Relaxed surfaces of Sb2AsSe (Cm)

Miller indices refer to the conventional cell with roughly a = 12.1 Å, b = 3.9 Å, c = 4.6 Å, beta = 94.4°. A slab's termination, or an adsorbate's site, needn't be the most stable one. Unless it was free, the lattice is the bulk crystal's, which may come from another functional.

A (310) slab (6 As, 12 Sb and 6 Se atoms), relaxed in r2SCAN+D4 with the first 10 atoms held:
24
Lattice="4.4895 0 0 -0.5957 8.3616 0 0 0 30.0903" pbc="T T F"
As 1.288 1.431 11.805
Sb 0.782 5.149 12.713
Sb 3.953 0.234 13.355
Se 3.004 3.865 14.178
As 0.692 7.076 14.591
Sb 0.782 2.433 15.499
Sb 3.357 5.879 16.142
Se 3.004 1.149 16.964
As 0.692 4.36 17.378
Sb 0.186 8.078 18.285
Sb 1.804 3.303 6.842
Sb 4.061 5.204 6.912
Se 3.541 0.979 8.628
As 0.982 4.472 9.058
Sb 0.963 7.971 9.853
Sb 3.891 2.853 10.47
Se 2.874 6.638 11.443
Sb 3.339 2.977 19.007
Se 2.363 6.759 19.624
As 0.751 1.54 20.171
Sb 0.397 4.95 21.396
Sb 2.703 8.254 21.794
Se 2.495 3.848 22.516
As 0.319 7 22.984

A (201) slab (5 As, 10 Sb and 5 Se atoms), relaxed in r2SCAN+D4 with the first 8 atoms held:
20
Lattice="3.891 0 0 1.9455 7.8555 0 0 0 29.729" pbc="T T F"
As 1.946 7.182 12.236
Se 1.946 2.795 12.323
Sb 3.891 4.342 13.984
Sb 1.946 0.88 14.413
As 3.891 2.232 15.658
Se 1.946 5.701 15.745
Sb 3.891 7.248 17.406
Sb 1.946 3.786 17.835
Sb 2.522 5.431 6.857
Sb 4.458 3.379 6.995
Se 3.913 7.843 9.021
As 1.86 4.314 9.161
Sb 3.885 1.332 10.485
Sb 3.998 5.827 10.828
Se 3.887 0.633 19.024
As 3.891 5.112 19.077
Sb 1.948 6.935 21.232
Sb 1.947 2.664 21.32
As 1.948 0.314 22.575
Se 3.893 3.643 22.782

A (40-3) slab (18 As, 36 Sb and 18 Se atoms), relaxed in r2SCAN+D4 with the first 32 atoms held:
72
Lattice="7.7821 0 0 1.9455 19.3488 0 0 0 28.2551" pbc="T T F"
Sb 1.946 14.291 11.39
Sb 5.837 14.291 11.39
As 3.891 4.819 11.696
As 7.782 4.819 11.696
Se 3.891 1.025 12.026
Se 7.782 1.025 12.026
Sb 3.891 10.626 12.697
Sb 7.782 10.626 12.697
Sb 3.891 7.285 12.779
Sb 7.782 7.285 12.779
As 3.891 17.162 13.085
As 7.782 17.162 13.085
Se 3.891 13.368 13.415
Se 7.782 13.368 13.415
Sb 1.946 3.62 14.086
Sb 5.837 3.62 14.086
Sb 1.946 0.279 14.169
Sb 5.837 0.279 14.169
As 1.946 10.156 14.475
As 5.837 10.156 14.475
Se 1.946 6.362 14.804
Se 5.837 6.362 14.804
Sb 1.946 15.963 15.476
Sb 5.837 15.963 15.476
Sb 1.946 12.622 15.558
Sb 5.837 12.622 15.558
As 3.891 3.15 15.864
As 7.782 3.15 15.864
Se 1.946 18.705 16.194
Se 5.837 18.705 16.194
Sb 3.891 8.957 16.865
Sb 7.782 8.957 16.865
Sb 3.887 0.132 7.311
Sb 7.776 0.14 7.305
Se 3.892 2.663 8.156
Se 7.779 2.67 8.162
Sb 3.889 12.361 8.648
Sb 7.78 12.357 8.652
As 3.882 18.817 8.983
As 7.781 18.81 8.982
Se 3.889 14.918 9.486
Se 7.783 14.913 9.48
Sb 1.942 5.415 9.99
Sb 5.836 5.429 10
Sb 1.941 2.046 10.056
Sb 5.834 2.032 10.071
As 1.948 11.678 10.308
As 5.831 11.682 10.312
Se 1.896 8.004 10.93
Se 5.826 8.016 10.883
Sb 1.946 17.544 11.343
Sb 5.838 17.572 11.335
Sb 4.101 5.545 16.975
Sb 7.799 5.487 17.082
Se 7.788 11.707 17.249
As 3.839 15.361 17.213
As 7.82 15.431 17.231
Se 3.885 11.66 17.275
Sb 1.941 0.337 18.633
Se 5.884 4.575 18.647
As 1.894 8.385 18.594
As 5.893 8.44 18.606
Sb 5.915 0.671 18.674
Se 2.032 4.011 18.667
Sb 8.218 17.145 19.244
Sb 3.353 16.929 19.328
As 3.887 0.61 20.458
As 0.103 0.844 20.496
Sb 1.362 10.139 20.486
Sb 6.472 10.196 20.48
Sb 3.553 3.186 20.813
Sb 0.661 3.396 20.839

A (110) slab (8 As, 16 Sb and 8 Se atoms), relaxed in r2SCAN+D4 with the first 14 atoms held:
32
Lattice="7.4025 0 0 2.6794 7.6364 0 0 0 29.0824" pbc="T T F"
Sb 7.25 3.565 11.79
Sb 4.888 7.383 11.79
As 4.339 1.169 12.621
As 1.978 4.987 12.621
Se 0.589 1.41 13.672
Se 5.63 5.228 13.672
Sb 3.05 2.517 14.541
Sb 8.091 6.335 14.541
Sb 6.227 2.932 15.49
Sb 3.866 6.751 15.49
As 3.316 0.537 16.322
As 8.357 4.355 16.322
Se 6.969 0.778 17.373
Se 4.607 4.596 17.373
Sb 8.836 6.733 6.549
Sb 3.889 0.218 7.919
Sb 8.272 4.361 8.007
As 2.947 5.905 8.596
As 5.603 1.695 9.074
Se 6.693 5.733 9.797
Se 1.662 1.94 10.131
Sb 4.026 3.046 10.739
Sb 9.191 7.079 10.732
Sb 1.922 1.899 18.126
Sb 6.934 5.528 18.28
Sb 2.453 6.615 19.592
Sb 4.929 2.318 19.75
As 2.112 0.15 20.142
As 6.883 3.954 20.476
Se 5.739 0.289 21.289
Se 3.379 3.531 21.467
Sb 1.148 2.137 21.643

A (112) slab (7 As, 14 Sb and 7 Se atoms), relaxed in r2SCAN+D4 with the first 10 atoms held:
28
Lattice="6.3238 0 0 -1.9713 8.7653 0 0 0 27.1132" pbc="T T F"
Sb -0.012 3.901 11.851
Sb 2.331 7.136 11.889
As 2.545 4.522 12.425
Se 0.475 1.145 12.801
Sb -1.209 7.087 13.738
Sb 3.105 1.556 13.776
As 1.348 7.708 14.312
Se -0.722 4.331 14.688
Sb 5.889 1.507 15.625
Sb 1.908 4.741 15.663
Se 2.169 0.221 7.418
Sb 0.598 6.264 8.159
Sb 4.718 0.559 8.316
As 3.114 6.749 8.548
Se 0.949 3.527 9.146
Sb 1.245 0.678 9.889
Sb 3.475 3.916 10.023
As 3.737 1.298 10.743
Se -0.259 6.819 10.685
As 2.133 2.141 16.273
Se 4.531 7.592 16.268
Sb 4.698 5.23 17.612
As 0.997 5.294 18.129
Sb 1.593 7.863 18.07
Se 5.23 2.15 18.269
Sb 1.383 2.068 19.002
Sb 3.823 6.883 19.822
As -0.302 8.412 19.957

A (100) slab (3 As, 6 Sb and 3 Se atoms), relaxed in r2SCAN+D4 with the first 4 atoms held:
12
Lattice="3.891 0 0 0 4.4895 0 0 0 29.1717" pbc="T T F"
Sb 1.946 0.782 13.128
Se 0 3.004 13.231
As 1.946 0.692 15.819
Sb 0 3.357 16.044
Sb 0 1.42 7.21
Se 1.946 3.578 7.32
As 0 1.348 9.846
Sb 1.946 3.992 10.132
Sb 0 0.218 19.063
Se 1.946 2.457 19.169
As 0 0.068 21.785
Sb 1.946 2.738 21.878

A (11-2) slab (7 As, 14 Sb and 7 Se atoms), relaxed in r2SCAN+D4 with the first 10 atoms held:
28
Lattice="6.3238 0 0 2.8171 8.5312 0 0 0 26.909" pbc="T T F"
Se 6.109 7.324 11.018
As 1.432 3.86 11.732
Sb 5.199 4.657 12.014
Sb 0.796 0.893 13.047
Se 4.489 1.947 12.956
As 2.629 7.014 13.671
Sb 6.396 7.811 13.953
Se 5.687 5.101 14.895
Sb 1.993 4.047 14.986
As 1.009 1.637 15.61
Se 3.779 0.735 7.424
Sb 2.832 8.22 7.477
As 8.187 5.834 7.935
Sb 5.8 6.81 8.218
Sb 1.186 2.972 9.257
Se 4.876 4.008 9.265
As 0.268 0.572 10.007
Sb 3.992 1.522 10.058
Sb 2.374 6.268 11.031
Sb 4.807 2.466 16.087
Se 6.863 8.512 16.765
Sb 4.104 6.635 17.183
As 2.302 4.696 17.58
Sb 1.517 1.64 18.434
Se 5.447 2.74 18.666
Sb 6.425 5.635 18.812
Sb 7.338 8.332 19.404
As 3.57 7.846 19.501

A (710) slab (16 As, 32 Sb and 16 Se atoms), relaxed in r2SCAN+D4 with the first 24 atoms held:
64
Lattice="8.979 0 0 -0.5957 14.8768 0 0 0 26.8283" pbc="T T F"
Sb 3.357 1.269 11.281
Sb 7.847 1.269 11.281
Se 2.409 7.89 11.838
Se 6.898 7.89 11.838
As 0.097 14.274 11.858
As 4.586 14.274 11.858
Sb 0.186 6.067 12.526
Sb 4.675 6.067 12.526
Sb 2.762 12.584 12.847
Sb 7.251 12.584 12.847
Se 2.409 4.328 13.404
Se 6.898 4.328 13.404
As 0.097 10.712 13.424
As 4.586 10.712 13.424
Sb 0.186 2.505 14.092
Sb 4.675 2.505 14.092
Sb 2.762 9.022 14.413
Sb 7.251 9.022 14.413
Se 2.409 0.766 14.97
Se 6.898 0.766 14.97
As 0.097 7.15 14.99
As 4.586 7.15 14.99
Sb -0.41 13.82 15.658
Sb 4.08 13.82 15.658
Sb 0.082 9.239 6.319
Sb 3.46 7.672 6.843
Se 2.817 4.027 7.143
As 0.931 6.834 7.215
Sb 0.718 2.535 7.623
As 2.288 9.985 7.634
Sb 5.675 2.335 7.982
Sb 7.705 4.454 8.378
Se 2.909 0.258 8.845
As 4.945 6.862 8.844
Se 7.181 0.294 8.856
Sb 0.405 8.731 9.054
Sb 4.613 13.163 9.445
Sb 0.571 13.259 9.458
Sb 3.248 4.988 9.566
As 0.341 3.254 10.149
As 5.075 3.141 10.409
Se 2.331 11.529 10.422
Se 6.585 11.528 10.358
Sb 4.792 9.421 10.973
Sb 7.347 5.443 16.185
Se 6.056 12.037 16.21
Sb 3.125 5.49 16.433
As 0.161 3.521 16.517
As 4.737 3.385 16.556
Se 1.221 11.702 16.594
Sb 2.556 1.509 17.538
Sb 8.227 9.862 17.566
Sb 7.38 1.92 17.728
Sb 3.263 9.129 17.835
As -0.308 14.806 18.11
As 3.824 14.534 18.172
Sb 6.496 12.012 18.754
Sb 8.464 5.847 18.881
Sb 4.2 6.661 18.967
Sb 2.189 12.58 18.964
Se 6.606 7.732 19.205
Se 1.064 9.062 19.26
As 4.22 10.86 19.596
Se 7.394 3.694 19.799

A (710) slab (24 As, 48 Sb and 24 Se atoms), relaxed in r2SCAN+D4 with the first 24 atoms held:
96
Lattice="8.979 0 0 -0.5957 14.8768 0 0 0 33.0924" pbc="T T F"
Sb 2.762 9.022 14.413
Sb 7.251 9.022 14.413
Se 2.409 0.766 14.97
Se 6.898 0.766 14.97
As 0.097 7.15 14.99
As 4.586 7.15 14.99
Sb -0.41 13.82 15.658
Sb 4.08 13.82 15.658
Sb 2.762 5.46 15.979
Sb 7.251 5.46 15.979
Se 1.813 12.081 16.536
Se 6.302 12.081 16.536
As 0.097 3.588 16.556
As 4.586 3.588 16.556
Sb -0.41 10.258 17.224
Sb 4.08 10.258 17.224
Sb 2.762 1.898 17.545
Sb 7.251 1.898 17.545
As 0.097 0.026 18.122
As 4.586 0.026 18.122
Se 1.813 8.519 18.102
Se 6.302 8.519 18.102
Sb 4.08 6.696 18.79
Sb 8.569 6.696 18.79
Sb 0.094 9.335 6.281
Sb 3.483 7.717 6.701
As 0.946 6.868 6.995
Se 2.743 4.071 7.107
Sb 0.641 2.59 7.564
As 2.307 9.973 7.642
Sb 5.601 2.426 7.912
Sb 7.634 4.536 8.299
As 4.944 6.875 8.714
Se 2.808 0.309 8.76
Se 7.065 0.353 8.785
Sb 0.414 8.632 8.962
Sb 0.487 13.312 9.394
Sb 4.407 13.256 9.414
Sb 3.214 5.086 9.51
As 0.257 3.324 10.085
Se 6.437 11.544 10.237
As 4.987 3.197 10.359
Se 2.228 11.609 10.411
Sb 4.723 9.585 10.855
Sb 3.189 1.399 11.207
Sb 7.723 1.371 11.163
As -0.031 14.331 11.799
Se 6.57 7.906 11.884
As 4.41 14.391 11.851
Se 2.31 7.896 11.957
Sb 0.442 6.105 12.542
Sb 4.675 6.105 12.524
Sb 7.239 12.506 12.817
Sb 2.669 12.644 12.927
As -0.042 10.589 13.166
As 4.497 10.726 13.34
Se 2.228 4.304 13.429
Se 6.727 4.366 13.48
Sb 4.748 2.452 14.145
Sb 0.18 2.396 14.169
Sb 6.654 13.157 19.015
Sb 2.18 13.182 19.114
Se 6.521 4.928 19.368
Se 1.826 4.974 19.572
As 3.998 11.309 19.677
As 8.517 11.329 19.665
Sb 8.598 3.242 20.22
Sb 3.953 3.435 20.387
Sb 2.178 9.585 20.678
Sb 6.711 9.595 20.666
Se 6.275 1.337 21.083
Se 1.862 1.531 21.197
As 4.117 7.823 21.229
As 8.566 7.766 21.253
Sb 3.722 14.499 21.823
Sb 7.897 14.728 21.961
Sb 6.761 6.062 22.335
Se 5.429 12.566 22.45
As 8.567 4.176 22.679
Sb 2.622 6.294 22.835
As 4.17 4.163 22.901
Se 0.75 12.482 22.945
Sb 2.055 2.238 23.769
Sb 7.829 10.726 23.776
Sb 6.798 2.641 23.954
Sb 2.753 9.871 24.152
As 3.946 0.399 24.356
As 8.664 0.709 24.406
Sb 7.812 6.506 25.013
Sb 5.954 12.772 24.976
Sb 1.762 13.344 25.266
Sb 3.592 7.405 25.369
Se 6.009 8.386 25.428
Se 0.519 9.743 25.51
As 3.731 11.595 25.925
Se 6.851 4.337 26.03
